Relaxed structures from a DFT study of CH3CH2C(O)CHCHCHCH adsorbed on Ir(111)

They can include metastable forms and reference structures, such as a clean host or a free molecule. Learned potentials proposed many of the starting structures, and made any amorphous part.

A slab (C7H9Ir96O), relaxed in rev-vdW-DF2 with the first 64 atoms held:
113
Lattice="10.9144 0 0 -5.4572 9.4522 0 0 0 30" pbc="T T F"
Ir 1.364 0.788 6
Ir 4.093 0.788 6
Ir 6.822 0.788 6
Ir 9.55 0.788 6
Ir 0 3.151 6
Ir 2.729 3.151 6
Ir 5.457 3.151 6
Ir 8.186 3.151 6
Ir -1.364 5.514 6
Ir 1.364 5.514 6
Ir 4.093 5.514 6
Ir 6.822 5.514 6
Ir -2.729 7.877 6
Ir 0 7.877 6
Ir 2.729 7.877 6
Ir 5.457 7.877 6
Ir 0 0 8.228
Ir 2.729 0 8.228
Ir 5.457 0 8.228
Ir 8.186 0 8.228
Ir -1.364 2.363 8.228
Ir 1.364 2.363 8.228
Ir 4.093 2.363 8.228
Ir 6.822 2.363 8.228
Ir -2.729 4.726 8.228
Ir 0 4.726 8.228
Ir 2.729 4.726 8.228
Ir 5.457 4.726 8.228
Ir -4.093 7.089 8.228
Ir -1.364 7.089 8.228
Ir 1.364 7.089 8.228
Ir 4.093 7.089 8.228
Ir 0 1.575 10.456
Ir 2.729 1.575 10.456
Ir 5.457 1.575 10.456
Ir 8.186 1.575 10.456
Ir -1.364 3.938 10.456
Ir 1.364 3.938 10.456
Ir 4.093 3.938 10.456
Ir 6.822 3.938 10.456
Ir -2.729 6.301 10.456
Ir 0 6.301 10.456
Ir 2.729 6.301 10.456
Ir 5.457 6.301 10.456
Ir -4.093 8.665 10.456
Ir -1.364 8.665 10.456
Ir 1.364 8.665 10.456
Ir 4.093 8.665 10.456
Ir 1.364 0.788 12.684
Ir 4.093 0.788 12.684
Ir 6.822 0.788 12.684
Ir 9.55 0.788 12.684
Ir 0 3.151 12.684
Ir 2.729 3.151 12.684
Ir 5.457 3.151 12.684
Ir 8.186 3.151 12.684
Ir -1.364 5.514 12.684
Ir 1.364 5.514 12.684
Ir 4.093 5.514 12.684
Ir 6.822 5.514 12.684
Ir -2.729 7.877 12.684
Ir 0 7.877 12.684
Ir 2.729 7.877 12.684
Ir 5.457 7.877 12.684
Ir 4.103 2.349 14.918
Ir 6.815 2.348 14.915
Ir 1.364 2.369 14.901
Ir 9.545 2.354 14.895
Ir -2.72 4.727 14.889
Ir 0.006 4.734 14.892
Ir 2.729 4.741 14.902
Ir 5.456 4.721 14.89
Ir -4.087 7.087 14.905
Ir -1.342 7.089 14.941
Ir 1.368 7.093 14.91
Ir 4.086 7.082 14.894
Ir -2.716 9.441 14.906
Ir 0.003 9.442 14.931
Ir 2.716 9.435 14.904
Ir 5.449 9.437 14.898
Ir -0.009 1.553 17.079
Ir 2.691 1.57 17.059
Ir 5.477 1.594 17.13
Ir 8.209 1.561 17.072
Ir -1.38 3.907 17.071
Ir 1.366 3.871 17.07
Ir 4.117 3.933 17.068
Ir 6.835 3.949 17.07
Ir -2.745 6.278 17.082
Ir 5.456 6.29 17.077
Ir 4.096 8.648 17.074
Ir -4.106 8.65 17.078
Ir -0.027 6.256 17.178
Ir 2.772 6.284 17.185
Ir -1.392 8.68 17.174
Ir 1.358 8.662 17.161
C 1.589 5.864 18.748
C 0.632 8.225 19.122
O 5.227 1.632 19.237
C 0.548 6.732 19.208
C -0.786 8.761 19.247
H 1.683 4.901 19.288
C 4.549 0.68 19.724
H -1.453 8.085 19.804
H 1.371 8.686 19.805
H -0.141 6.328 19.966
H 3.008 2.966 20.2
H 2.661 0.481 20.619
C 3.612 0.993 20.857
C 3.399 2.48 21.108
H 4.34 2.982 21.37
H 3.996 0.477 21.758
H 2.679 2.633 21.923

A slab (C7H9Ir96O), relaxed in rev-vdW-DF2 with the first 64 atoms held:
113
Lattice="10.9144 0 0 -5.4572 9.4522 0 0 0 30" pbc="T T F"
Ir 1.364 0.788 6
Ir 4.093 0.788 6
Ir 6.822 0.788 6
Ir 9.55 0.788 6
Ir 0 3.151 6
Ir 2.729 3.151 6
Ir 5.457 3.151 6
Ir 8.186 3.151 6
Ir -1.364 5.514 6
Ir 1.364 5.514 6
Ir 4.093 5.514 6
Ir 6.822 5.514 6
Ir -2.729 7.877 6
Ir 0 7.877 6
Ir 2.729 7.877 6
Ir 5.457 7.877 6
Ir 0 0 8.228
Ir 2.729 0 8.228
Ir 5.457 0 8.228
Ir 8.186 0 8.228
Ir -1.364 2.363 8.228
Ir 1.364 2.363 8.228
Ir 4.093 2.363 8.228
Ir 6.822 2.363 8.228
Ir -2.729 4.726 8.228
Ir 0 4.726 8.228
Ir 2.729 4.726 8.228
Ir 5.457 4.726 8.228
Ir -4.093 7.089 8.228
Ir -1.364 7.089 8.228
Ir 1.364 7.089 8.228
Ir 4.093 7.089 8.228
Ir 0 1.575 10.456
Ir 2.729 1.575 10.456
Ir 5.457 1.575 10.456
Ir 8.186 1.575 10.456
Ir -1.364 3.938 10.456
Ir 1.364 3.938 10.456
Ir 4.093 3.938 10.456
Ir 6.822 3.938 10.456
Ir -2.729 6.301 10.456
Ir 0 6.301 10.456
Ir 2.729 6.301 10.456
Ir 5.457 6.301 10.456
Ir -4.093 8.665 10.456
Ir -1.364 8.665 10.456
Ir 1.364 8.665 10.456
Ir 4.093 8.665 10.456
Ir 1.364 0.788 12.684
Ir 4.093 0.788 12.684
Ir 6.822 0.788 12.684
Ir 9.55 0.788 12.684
Ir 0 3.151 12.684
Ir 2.729 3.151 12.684
Ir 5.457 3.151 12.684
Ir 8.186 3.151 12.684
Ir -1.364 5.514 12.684
Ir 1.364 5.514 12.684
Ir 4.093 5.514 12.684
Ir 6.822 5.514 12.684
Ir -2.729 7.877 12.684
Ir 0 7.877 12.684
Ir 2.729 7.877 12.684
Ir 5.457 7.877 12.684
Ir 4.103 2.349 14.918
Ir 6.815 2.348 14.915
Ir 1.364 2.369 14.901
Ir 9.545 2.354 14.895
Ir -2.72 4.727 14.889
Ir 0.006 4.734 14.892
Ir 2.729 4.741 14.902
Ir 5.456 4.721 14.89
Ir -4.087 7.087 14.905
Ir -1.342 7.089 14.941
Ir 1.368 7.093 14.91
Ir 4.086 7.082 14.894
Ir -2.716 9.441 14.905
Ir 0.003 9.442 14.931
Ir 2.716 9.435 14.904
Ir 5.449 9.437 14.898
Ir -0.009 1.553 17.079
Ir 2.691 1.57 17.059
Ir 5.478 1.594 17.129
Ir 8.209 1.561 17.072
Ir -1.38 3.908 17.071
Ir 1.366 3.871 17.069
Ir 4.117 3.933 17.068
Ir 6.835 3.95 17.07
Ir -2.745 6.278 17.082
Ir 5.456 6.29 17.077
Ir 4.096 8.648 17.074
Ir -4.106 8.65 17.078
Ir -0.028 6.256 17.179
Ir 2.772 6.284 17.185
Ir -1.392 8.68 17.174
Ir 1.358 8.662 17.161
C 1.589 5.865 18.749
C 0.632 8.226 19.122
O 5.227 1.632 19.237
C 0.548 6.734 19.209
C -0.787 8.761 19.248
H 1.682 4.903 19.29
C 4.543 0.681 19.72
H -1.454 8.084 19.804
H 1.371 8.688 19.805
H -0.141 6.329 19.967
H 2.966 2.952 20.157
H 2.654 0.47 20.611
C 3.596 0.998 20.844
C 3.363 2.486 21.073
H 4.296 3.004 21.33
H 3.986 0.5 21.753
H 2.638 2.639 21.884

A slab (C7H9Ir96O), relaxed in rev-vdW-DF2 with the first 64 atoms held:
113
Lattice="10.9144 0 0 -5.4572 9.4522 0 0 0 30" pbc="T T F"
Ir 1.364 0.788 6
Ir 4.093 0.788 6
Ir 6.822 0.788 6
Ir 9.55 0.788 6
Ir 0 3.151 6
Ir 2.729 3.151 6
Ir 5.457 3.151 6
Ir 8.186 3.151 6
Ir -1.364 5.514 6
Ir 1.364 5.514 6
Ir 4.093 5.514 6
Ir 6.822 5.514 6
Ir -2.729 7.877 6
Ir 0 7.877 6
Ir 2.729 7.877 6
Ir 5.457 7.877 6
Ir 0 0 8.228
Ir 2.729 0 8.228
Ir 5.457 0 8.228
Ir 8.186 0 8.228
Ir -1.364 2.363 8.228
Ir 1.364 2.363 8.228
Ir 4.093 2.363 8.228
Ir 6.822 2.363 8.228
Ir -2.729 4.726 8.228
Ir 0 4.726 8.228
Ir 2.729 4.726 8.228
Ir 5.457 4.726 8.228
Ir -4.093 7.089 8.228
Ir -1.364 7.089 8.228
Ir 1.364 7.089 8.228
Ir 4.093 7.089 8.228
Ir 0 1.575 10.456
Ir 2.729 1.575 10.456
Ir 5.457 1.575 10.456
Ir 8.186 1.575 10.456
Ir -1.364 3.938 10.456
Ir 1.364 3.938 10.456
Ir 4.093 3.938 10.456
Ir 6.822 3.938 10.456
Ir -2.729 6.301 10.456
Ir 0 6.301 10.456
Ir 2.729 6.301 10.456
Ir 5.457 6.301 10.456
Ir -4.093 8.665 10.456
Ir -1.364 8.665 10.456
Ir 1.364 8.665 10.456
Ir 4.093 8.665 10.456
Ir 1.364 0.788 12.684
Ir 4.093 0.788 12.684
Ir 6.822 0.788 12.684
Ir 9.55 0.788 12.684
Ir 0 3.151 12.684
Ir 2.729 3.151 12.684
Ir 5.457 3.151 12.684
Ir 8.186 3.151 12.684
Ir -1.364 5.514 12.684
Ir 1.364 5.514 12.684
Ir 4.093 5.514 12.684
Ir 6.822 5.514 12.684
Ir -2.729 7.877 12.684
Ir 0 7.877 12.684
Ir 2.729 7.877 12.684
Ir 5.457 7.877 12.684
Ir -0.001 0.002 14.905
Ir 2.738 0.001 14.889
Ir 4.117 2.346 14.931
Ir 6.809 2.34 14.932
Ir -1.367 2.366 14.893
Ir 1.375 2.374 14.905
Ir -2.72 4.728 14.899
Ir 0.019 4.737 14.915
Ir 2.722 4.72 14.901
Ir 5.459 4.722 14.889
Ir -4.086 7.094 14.895
Ir -1.349 7.096 14.902
Ir 1.371 7.08 14.903
Ir 4.076 7.075 14.926
Ir 0.007 9.436 14.905
Ir 2.732 9.44 14.896
Ir 0.003 1.586 17.081
Ir 2.703 1.582 17.059
Ir 8.219 1.571 17.072
Ir -1.374 3.933 17.08
Ir 4.152 3.929 17.067
Ir 6.847 3.95 17.078
Ir -2.736 6.298 17.082
Ir -0.032 6.319 17.119
Ir 5.492 6.298 17.076
Ir -4.094 8.664 17.072
Ir 1.391 8.662 17.103
Ir 4.115 8.667 17.077
Ir 5.451 1.572 17.172
Ir 1.337 3.928 17.198
Ir 2.784 6.289 17.217
Ir -1.393 8.68 17.158
C 2.199 4.842 18.793
O 5.151 1.038 19.099
C 0.573 6.82 19.097
C 0.687 8.32 19.08
C 1.916 6.173 19.234
C -0.591 9.139 19.153
H 2.975 4.297 19.357
H 2.004 0.112 19.629
H 1.472 8.738 19.742
H -0.196 6.385 19.761
H 2.587 6.602 19.995
H -1.834 7.75 20.229
C -1.528 8.804 20.315
C 2.708 0.249 20.468
H 2.994 1.31 20.498
H -0.904 8.88 21.229
H 2.169 0.007 21.395

A slab (C7H9Ir96O), relaxed in rev-vdW-DF2 with the first 64 atoms held:
113
Lattice="10.9144 0 0 -5.4572 9.4522 0 0 0 30" pbc="T T F"
Ir 1.364 0.788 6
Ir 4.093 0.788 6
Ir 6.822 0.788 6
Ir 9.55 0.788 6
Ir 0 3.151 6
Ir 2.729 3.151 6
Ir 5.457 3.151 6
Ir 8.186 3.151 6
Ir -1.364 5.514 6
Ir 1.364 5.514 6
Ir 4.093 5.514 6
Ir 6.822 5.514 6
Ir -2.729 7.877 6
Ir 0 7.877 6
Ir 2.729 7.877 6
Ir 5.457 7.877 6
Ir 0 0 8.228
Ir 2.729 0 8.228
Ir 5.457 0 8.228
Ir 8.186 0 8.228
Ir -1.364 2.363 8.228
Ir 1.364 2.363 8.228
Ir 4.093 2.363 8.228
Ir 6.822 2.363 8.228
Ir -2.729 4.726 8.228
Ir 0 4.726 8.228
Ir 2.729 4.726 8.228
Ir 5.457 4.726 8.228
Ir -4.093 7.089 8.228
Ir -1.364 7.089 8.228
Ir 1.364 7.089 8.228
Ir 4.093 7.089 8.228
Ir 0 1.575 10.456
Ir 2.729 1.575 10.456
Ir 5.457 1.575 10.456
Ir 8.186 1.575 10.456
Ir -1.364 3.938 10.456
Ir 1.364 3.938 10.456
Ir 4.093 3.938 10.456
Ir 6.822 3.938 10.456
Ir -2.729 6.301 10.456
Ir 0 6.301 10.456
Ir 2.729 6.301 10.456
Ir 5.457 6.301 10.456
Ir -4.093 8.665 10.456
Ir -1.364 8.665 10.456
Ir 1.364 8.665 10.456
Ir 4.093 8.665 10.456
Ir 1.364 0.788 12.684
Ir 4.093 0.788 12.684
Ir 6.822 0.788 12.684
Ir 9.55 0.788 12.684
Ir 0 3.151 12.684
Ir 2.729 3.151 12.684
Ir 5.457 3.151 12.684
Ir 8.186 3.151 12.684
Ir -1.364 5.514 12.684
Ir 1.364 5.514 12.684
Ir 4.093 5.514 12.684
Ir 6.822 5.514 12.684
Ir -2.729 7.877 12.684
Ir 0 7.877 12.684
Ir 2.729 7.877 12.684
Ir 5.457 7.877 12.684
Ir 2.724 0.003 14.893
Ir 5.463 0.006 14.894
Ir -1.357 2.361 14.892
Ir 1.379 2.368 14.9
Ir 4.099 2.382 14.921
Ir 6.825 2.382 14.926
Ir 0.02 4.725 14.895
Ir 2.738 4.726 14.906
Ir 5.452 4.72 14.94
Ir 8.178 4.723 14.903
Ir -1.365 7.088 14.879
Ir 1.383 7.081 14.897
Ir 4.105 7.062 14.924
Ir 6.801 7.074 14.907
Ir 2.735 9.442 14.896
Ir 5.456 9.448 14.903
Ir -2.703 6.335 17.041
Ir -0.051 6.334 17.047
Ir 2.731 1.533 17.068
Ir 5.478 1.532 17.076
Ir 8.217 1.548 17.076
Ir 0.015 1.579 17.081
Ir -1.334 3.924 17.057
Ir 6.89 3.913 17.144
Ir -4.091 8.67 17.078
Ir -1.363 8.67 17.077
Ir 1.368 8.67 17.079
Ir 4.096 8.66 17.081
Ir 4.121 3.862 17.205
Ir 1.327 3.972 17.158
Ir 2.689 6.325 17.17
Ir 5.467 6.299 17.184
C 2.125 5.133 18.746
C 3.147 4.187 19.196
O 7.28 4.437 19.249
C 4.555 4.382 19.261
C 5.273 5.692 19.262
H 1.384 5.478 19.481
C 6.666 5.476 19.65
H 2.78 3.282 19.698
H 5.102 3.56 19.735
H 4.77 6.51 19.795
H -1.551 6.371 19.865
H -3.811 7.431 20.308
C -3.581 6.399 20.631
C -2.085 6.184 20.81
H -1.864 5.153 21.119
H 6.794 6.27 21.59
H -1.689 6.873 21.569

A slab (C7H9Ir96O), relaxed in rev-vdW-DF2 with the first 64 atoms held:
113
Lattice="10.9144 0 0 -5.4572 9.4522 0 0 0 30" pbc="T T F"
Ir 1.364 0.788 6
Ir 4.093 0.788 6
Ir 6.822 0.788 6
Ir 9.55 0.788 6
Ir 0 3.151 6
Ir 2.729 3.151 6
Ir 5.457 3.151 6
Ir 8.186 3.151 6
Ir -1.364 5.514 6
Ir 1.364 5.514 6
Ir 4.093 5.514 6
Ir 6.822 5.514 6
Ir -2.729 7.877 6
Ir 0 7.877 6
Ir 2.729 7.877 6
Ir 5.457 7.877 6
Ir 0 0 8.228
Ir 2.729 0 8.228
Ir 5.457 0 8.228
Ir 8.186 0 8.228
Ir -1.364 2.363 8.228
Ir 1.364 2.363 8.228
Ir 4.093 2.363 8.228
Ir 6.822 2.363 8.228
Ir -2.729 4.726 8.228
Ir 0 4.726 8.228
Ir 2.729 4.726 8.228
Ir 5.457 4.726 8.228
Ir -4.093 7.089 8.228
Ir -1.364 7.089 8.228
Ir 1.364 7.089 8.228
Ir 4.093 7.089 8.228
Ir 0 1.575 10.456
Ir 2.729 1.575 10.456
Ir 5.457 1.575 10.456
Ir 8.186 1.575 10.456
Ir -1.364 3.938 10.456
Ir 1.364 3.938 10.456
Ir 4.093 3.938 10.456
Ir 6.822 3.938 10.456
Ir -2.729 6.301 10.456
Ir 0 6.301 10.456
Ir 2.729 6.301 10.456
Ir 5.457 6.301 10.456
Ir -4.093 8.665 10.456
Ir -1.364 8.665 10.456
Ir 1.364 8.665 10.456
Ir 4.093 8.665 10.456
Ir 1.364 0.788 12.684
Ir 4.093 0.788 12.684
Ir 6.822 0.788 12.684
Ir 9.55 0.788 12.684
Ir 0 3.151 12.684
Ir 2.729 3.151 12.684
Ir 5.457 3.151 12.684
Ir 8.186 3.151 12.684
Ir -1.364 5.514 12.684
Ir 1.364 5.514 12.684
Ir 4.093 5.514 12.684
Ir 6.822 5.514 12.684
Ir -2.729 7.877 12.684
Ir 0 7.877 12.684
Ir 2.729 7.877 12.684
Ir 5.457 7.877 12.684
Ir 0.015 0.013 14.942
Ir 2.729 0 14.932
Ir 8.195 0 14.895
Ir 4.08 2.348 14.901
Ir -1.355 2.358 14.891
Ir 1.373 2.356 14.913
Ir 6.813 2.355 14.895
Ir -2.719 4.717 14.9
Ir 0.015 4.709 14.902
Ir 2.728 4.712 14.898
Ir 5.447 4.72 14.899
Ir -4.092 7.102 14.906
Ir -1.367 7.097 14.916
Ir 1.363 7.08 14.892
Ir 4.096 7.088 14.901
Ir -0.011 9.443 14.914
Ir 5.465 1.58 17.072
Ir 8.155 1.561 17.071
Ir 4.093 3.93 17.075
Ir 6.805 3.926 17.079
Ir -1.416 3.956 17.074
Ir -2.742 6.258 17.059
Ir 0.015 6.304 17.067
Ir 2.726 6.285 17.079
Ir 5.448 6.282 17.078
Ir -1.327 8.649 17.137
Ir 1.395 8.65 17.07
Ir 4.078 8.643 17.083
Ir -0.046 1.56 17.171
Ir 2.736 1.555 17.163
Ir 1.381 3.959 17.177
Ir -4.082 8.619 17.173
C 0.416 3.163 18.747
C 1.981 1.156 19.118
C 0.642 1.821 19.199
O -1.423 8.404 19.237
C -3.709 9.103 19.241
H -0.357 3.736 19.296
H 2.743 1.573 19.805
C -2.567 8.366 19.772
H -4.627 8.869 19.801
H -0.052 1.424 19.957
H -3.554 6.867 20.873
C -2.713 7.566 21.034
H -1.8 6.973 21.179
H -3.92 9.038 22.122
C -2.999 8.453 22.255
H -2.171 9.153 22.432
H -3.119 7.832 23.153
